Relaxed structures from a DFT study of these cases:
- bulk polar (Pca21) Hf0.5Zr0.5O2; ordered alloy, stress-free
- bulk bcc Mo; stress-free
- a shorted capacitor of polar (Pca21) Hf0.5Zr0.5O2 (001) between Mo(110) electrodes; 8 cation planes thick, ordered alloy, bcc Mo strained to fit the film, abrupt single-domain model

They can include metastable forms, forms that only their symmetry keeps from distorting, and reference structures, such as a clean host or a free molecule. Many lattices were held, and may come from another functional. Learned potentials proposed many of the starting structures, and made any amorphous part.

A periodic stack of film and electrode (21 Hf, 55 Mo, 102 O, 6 W and 21 Zr atoms), relaxed in r2SCAN+rVV10 with its third lattice vector free:
205
Lattice="5.2453 0 0 0.0046 15.1053 0 1.0301 2.645 31.6181" pbc="T T T"
Hf 5.105 4.984 0.047
O 0.782 1.572 0.578
O 3.393 5.973 0.636
O 3.386 11.019 0.653
O 0.758 11.615 0.728
O 3.462 0.961 0.773
O 0.818 6.577 0.815
O 1.419 3.941 1.089
O 4.01 8.573 1.141
O 4.052 3.591 1.201
O 1.37 9.058 1.158
O 4.012 13.608 1.172
O 1.369 14.099 1.174
Hf 0.169 2.556 2.423
Zr 2.755 4.985 2.45
Zr 2.776 10.028 2.441
Hf 0.161 7.669 2.477
Hf 0.167 12.672 2.458
Zr 2.797 14.997 2.494
O 1.921 1.615 3.142
O 4.557 0.92 3.221
O 4.522 5.974 3.177
O 1.902 6.659 3.216
O 4.548 10.998 3.191
O 1.925 11.711 3.182
O 3.819 3.604 3.703
O 1.172 3.961 3.663
O 3.838 8.641 3.704
O 1.205 9.028 3.716
O 3.864 13.65 3.732
O 1.213 14.047 3.73
Zr 2.454 2.598 4.979
Hf 5.065 4.946 4.968
Zr 2.452 7.645 5.006
Hf 5.068 9.987 4.992
Zr 2.451 12.67 5.016
Hf 5.081 15.01 5.012
O 3.31 0.888 5.682
O 0.69 1.604 5.708
O 3.322 5.929 5.688
O 0.682 6.638 5.707
O 3.312 10.957 5.685
O 0.681 11.682 5.71
O 4.031 3.576 6.245
O 1.387 3.977 6.227
O 4.028 8.614 6.252
O 1.38 9.014 6.253
O 4.026 13.647 6.269
O 1.383 14.048 6.266
Hf 5.414 2.616 7.514
Zr 2.789 4.955 7.517
Hf 5.409 7.645 7.517
Zr 2.785 9.994 7.531
Hf 5.413 12.685 7.532
Zr 2.788 15.031 7.536
O 4.558 0.917 8.226
O 1.927 1.646 8.208
O 4.55 5.95 8.24
O 1.928 6.672 8.199
O 4.563 10.977 8.218
O 1.936 11.722 8.196
O 3.857 3.581 8.79
O 1.213 3.988 8.783
O 3.858 8.615 8.781
O 1.212 9.016 8.78
O 3.862 13.657 8.795
O 1.218 14.061 8.796
Zr 2.455 7.63 10.048
Hf 5.071 9.979 10.043
Zr 2.445 2.608 10.06
Hf 5.068 4.939 10.052
Zr 2.449 12.678 10.061
Hf 5.072 15.021 10.054
O 0.667 1.628 10.749
O 3.31 5.91 10.742
O 0.678 6.644 10.745
O 3.287 10.932 10.683
O 0.661 11.705 10.719
O 3.301 15.985 10.721
O 4.02 3.568 11.34
O 1.374 3.984 11.332
O 4.021 8.602 11.312
O 1.377 9.007 11.298
O 4.015 13.648 11.326
O 1.37 14.065 11.326
Hf 5.425 2.615 12.591
Zr 2.81 4.94 12.599
Hf 5.412 7.632 12.564
Zr 2.785 9.991 12.557
Hf 5.42 12.692 12.565
Zr 2.792 15.042 12.588
O 1.974 11.773 13.148
O 1.958 1.686 13.207
O 1.957 6.686 13.226
O 4.589 10.942 13.165
O 4.59 15.983 13.245
O 4.581 5.912 13.282
O 3.876 8.598 13.835
O 1.22 9.03 13.81
O 3.892 3.559 13.903
O 1.248 3.998 13.885
O 3.886 13.636 13.86
O 1.238 14.085 13.867
Hf 5.049 10.005 15.034
Zr 2.433 2.591 15.135
Hf 5.088 4.907 15.136
Zr 2.445 7.637 15.064
Zr 2.447 12.671 15.051
Hf 5.062 15.008 15.091
O 3.154 10.82 15.496
O 0.559 11.831 15.523
O 0.551 1.697 15.645
O 0.615 6.734 15.646
O 3.165 15.847 15.604
O 3.285 5.864 15.744
O 1.297 9.108 16.305
O 4.01 8.595 16.413
O 3.942 3.528 16.472
O 1.372 3.941 16.467
O 4.046 13.612 16.459
O 1.417 14.019 16.457
W 2.852 9.99 17.424
W 5.587 7.661 17.497
W 5.52 12.601 17.52
W 5.45 2.527 17.567
W 3.014 5.035 17.621
W 2.895 14.962 17.551
O 4.429 11.034 17.661
O 1.75 11.451 17.815
O 4.379 16.066 17.816
O 1.484 6.093 17.932
O 1.756 16.528 17.922
O 4.027 6.604 18.178
O 2.035 8.48 18.403
O 5.02 4.279 18.452
O 2.434 3.64 18.845
O 3.058 13.353 18.808
O 5.695 14.159 18.762
O 4.858 8.888 18.938
Mo 1.128 5.085 19.936
Mo 2.39 11.687 19.941
Mo 1.669 2.118 19.985
Mo 4.465 15.966 19.999
Mo 4.127 3.395 20.09
Mo 3.008 9.085 20.144
Mo 2.047 14.597 20.124
Mo 3.588 6.255 20.24
Mo 0.731 7.652 20.185
Mo 5.296 10.508 20.194
Mo 4.757 13.049 20.162
Mo 5.471 2.857 22.209
Mo 2.597 4.21 22.223
Mo 4.99 5.57 22.245
Mo 3.033 16.565 22.231
Mo 2.126 6.962 22.325
Mo 4.468 8.355 22.312
Mo 1.561 9.745 22.264
Mo 3.959 11.075 22.295
Mo 1.127 12.483 22.272
Mo 3.455 13.815 22.287
Mo 5.832 15.214 22.255
Mo 1.605 2.168 24.408
Mo 3.992 3.533 24.424
Mo 3.534 6.273 24.441
Mo 2.062 14.514 24.447
Mo 4.456 15.901 24.403
Mo 1.14 4.892 24.452
Mo 5.915 7.66 24.464
Mo 3.029 9.042 24.51
Mo 5.397 10.399 24.487
Mo 2.525 11.764 24.463
Mo 4.923 13.145 24.462
Mo 5.391 2.85 26.62
Mo 2.548 4.236 26.624
Mo 2.055 6.931 26.634
Mo 3.486 13.822 26.593
Mo 5.906 15.204 26.588
Mo 3.037 16.575 26.58
Mo 4.931 5.546 26.66
Mo 4.438 8.307 26.654
Mo 1.608 9.747 26.694
Mo 3.975 11.107 26.681
Mo 1.096 12.455 26.672
Mo 4.422 15.785 28.638
Mo 1.695 17.32 28.634
Mo 5.947 7.639 28.734
Mo 3.125 8.966 28.69
Mo 4.894 13.254 28.744
Mo 3.451 6.145 28.83
Mo 1.981 14.505 28.847
Mo 4.026 3.424 28.877
Mo 0.976 4.747 28.894
Mo 5.379 10.293 28.902
Mo 2.55 11.951 28.859
O 2.357 7.597 30.104
O 5.154 6.334 30.233
O 4.394 11.811 30.228
O 1.648 10.968 30.439
O 1.734 16.097 30.355
O 4.326 16.947 30.394
Zr 3.455 10.286 31.546
Zr 3.44 15.343 31.546
Hf 6.076 17.617 31.523
Zr 3.595 5.168 31.596
Hf 6.083 12.634 31.563

A periodic stack of film and electrode (21 Hf, 55 Mo, 102 O, 6 W and 21 Zr atoms), relaxed in r2SCAN+rVV10 with its third lattice vector free:
205
Lattice="5.2453 0 0 0.0046 15.1053 0 0.1447 -6.6187 31.8637" pbc="T T T"
O 3.052 1.038 0.643
O 0.412 1.489 0.705
O 3 6.121 0.714
O 0.405 6.489 0.669
O 3.167 11.233 0.778
O 0.529 11.461 0.821
O 1.81 3.471 1.245
O 4.437 4.09 1.249
O 1.788 8.569 1.164
O 4.431 9.064 1.215
O 1.855 13.533 1.231
O 4.474 14.16 1.212
Zr 2.775 -0.089 2.438
Hf 0.14 7.657 2.439
Hf 0.155 2.635 2.452
Zr 2.758 4.947 2.453
Zr 2.77 10.006 2.451
Hf 0.165 12.707 2.457
O 1.8 1.544 3.239
O 1.787 6.592 3.23
O 4.43 1.013 3.254
O 4.419 6.059 3.271
O 4.429 11.093 3.292
O 1.794 11.611 3.29
O 3.827 3.591 3.682
O 1.181 3.998 3.682
O 3.816 8.635 3.673
O 1.172 9.023 3.659
O 3.831 13.663 3.669
O 1.192 14.064 3.677
Hf 5.068 -0.056 4.953
Zr 2.449 2.573 4.958
Hf 5.061 4.973 4.962
Zr 2.45 7.608 4.95
Hf 5.075 10.013 4.961
Zr 2.464 12.649 4.971
O 3.32 0.911 5.719
O 0.692 1.584 5.746
O 3.32 5.954 5.731
O 0.697 6.612 5.757
O 3.347 10.999 5.765
O 0.718 11.63 5.791
O 1.406 -1.086 6.226
O 4.041 3.6 6.23
O 1.399 3.954 6.225
O 4.054 8.636 6.234
O 1.414 8.981 6.223
O 4.06 13.67 6.223
Zr 2.772 -0.07 7.502
Hf 0.155 2.621 7.498
Zr 2.768 4.958 7.505
Hf 0.157 7.646 7.503
Zr 2.772 9.988 7.508
Hf 0.157 12.685 7.508
O 4.543 0.93 8.23
O 1.909 1.637 8.222
O 1.905 6.661 8.244
O 4.527 5.977 8.259
O 4.512 11.026 8.312
O 1.894 11.668 8.282
O 3.829 -1.437 8.763
O 1.194 -1.064 8.773
O 3.835 3.601 8.775
O 1.187 3.989 8.777
O 3.828 8.638 8.796
O 1.187 9.009 8.788
Hf 5.07 -0.069 10.013
Zr 2.427 2.626 10.034
Hf 5.051 4.961 10.038
Hf 5.068 9.979 10.039
Zr 2.466 12.669 10.045
Zr 2.437 7.626 10.051
O 3.291 0.894 10.69
O 0.669 1.624 10.749
O 3.294 5.93 10.754
O 0.655 6.665 10.768
O 0.704 11.639 10.818
O 3.378 11.013 10.888
O 4.037 -1.44 11.282
O 1.38 -1.076 11.296
O 4.005 3.588 11.316
O 1.362 4.001 11.317
O 4.034 8.634 11.349
O 1.392 9.015 11.353
Hf 0.147 -2.427 12.542
Zr 2.777 -0.011 12.513
Hf 0.16 2.643 12.564
Zr 2.784 4.948 12.595
Hf 0.166 7.631 12.59
Zr 2.794 9.955 12.607
O 4.591 0.896 13.183
O 1.944 1.695 13.198
O 1.948 6.716 13.221
O 4.564 5.928 13.263
O 1.884 11.68 13.251
O 4.423 11.143 13.684
O 3.876 -1.395 13.773
O 1.233 -1.083 13.805
O 3.854 3.553 13.861
O 1.206 4.013 13.87
O 3.889 8.635 13.898
O 1.234 9.031 13.924
Zr 2.521 -2.384 14.963
Hf 5.031 -0.048 15.034
Zr 2.376 2.627 15.119
Hf 5.003 4.914 15.129
Zr 2.405 7.532 15.131
Hf 5.095 9.883 15.202
O 3.215 0.83 15.58
O 0.596 1.655 15.635
O 3.183 5.784 15.649
O 0.586 6.661 15.743
O 1.19 11.415 15.843
O 1.332 -1.153 16.229
O 3.988 -1.433 16.391
O 3.904 3.489 16.435
O 3.895 8.561 16.396
O 1.199 4 16.452
O 1.322 8.901 16.572
O 4.008 11.142 16.58
Hf 0.235 -2.572 17.332
Zr 2.702 -0.026 17.534
Hf 0.092 2.544 17.614
Zr 2.736 4.732 17.713
Hf 5.295 7.591 17.675
Zr 2.784 9.88 17.7
O 1.993 1.845 17.915
O 4.59 0.715 17.995
O 4.061 6.126 18.114
O 1.571 -3.759 18.486
O 1.423 6.245 18.477
O 1.222 -1.186 18.68
Mo 1.983 2.19 20.039
Mo 4.695 0.762 20.102
Mo 0.652 10.234 20.119
Mo 3.004 -3.366 20.194
Mo 4.308 3.476 20.219
Mo 1.395 4.841 20.19
Mo 3.976 6.226 20.227
Mo 1.264 7.61 20.188
Mo 3.646 8.939 20.21
Mo 5.237 -2 20.299
Mo 2.393 -0.63 20.35
Mo 4.419 -4.085 22.326
Mo 1.014 0.082 22.338
Mo 3.401 1.436 22.329
Mo 0.558 2.78 22.319
Mo 2.923 4.157 22.333
Mo 5.345 5.54 22.331
Mo 2.491 6.898 22.344
Mo 2.023 9.68 22.326
Mo 1.522 -2.735 22.354
Mo 3.9 -1.326 22.366
Mo 4.906 8.28 22.363
Mo 0.573 -4.783 24.516
Mo 2.978 -3.393 24.541
Mo 0.12 -2.013 24.531
Mo 2.476 -0.624 24.516
Mo 4.835 0.735 24.534
Mo 1.986 2.093 24.518
Mo 4.379 3.477 24.51
Mo 1.517 4.836 24.507
Mo 3.914 6.226 24.519
Mo 1.058 7.597 24.511
Mo 3.445 8.961 24.509
Mo 1.58 -2.683 26.648
Mo 1.997 -5.447 26.716
Mo 4.4 -4.077 26.711
Mo 3.962 -1.332 26.737
Mo 3.447 1.399 26.708
Mo 0.549 2.786 26.721
Mo 2.922 4.135 26.677
Mo 5.304 5.545 26.688
Mo 2.452 6.918 26.672
Mo 1.085 0.067 26.765
Mo 4.855 8.302 26.755
Mo 1.481 4.955 28.649
Mo 0.716 -4.625 28.774
Mo 2.632 -0.732 28.809
Mo 3.849 6.26 28.832
Mo 3.404 8.792 28.837
Mo 0.291 -2.056 28.877
Mo 4.898 0.843 28.933
Mo 4.225 3.457 28.87
Mo 2.967 -3.449 28.959
Mo 2.074 2.087 28.99
Mo 0.95 7.644 28.966
O 0.917 -0.548 30.254
O 3.749 -4.94 30.363
O 3.762 4.908 30.441
O 1.128 -5.75 30.463
O 3.673 -0.03 30.452
O 0.586 1.952 30.635
O 1.124 4.4 30.572
O 3.332 7.395 30.684
O 3.197 2.456 30.83
O 0.548 -2.949 30.851
O 3.15 -2.623 30.899
O 0.667 7.043 30.949
W 4.75 -6.493 31.489
W 2.098 -4.233 31.519
W 4.706 -1.474 31.517
W 2.099 0.834 31.499
W 2.112 5.818 31.504
W 4.766 3.618 31.569
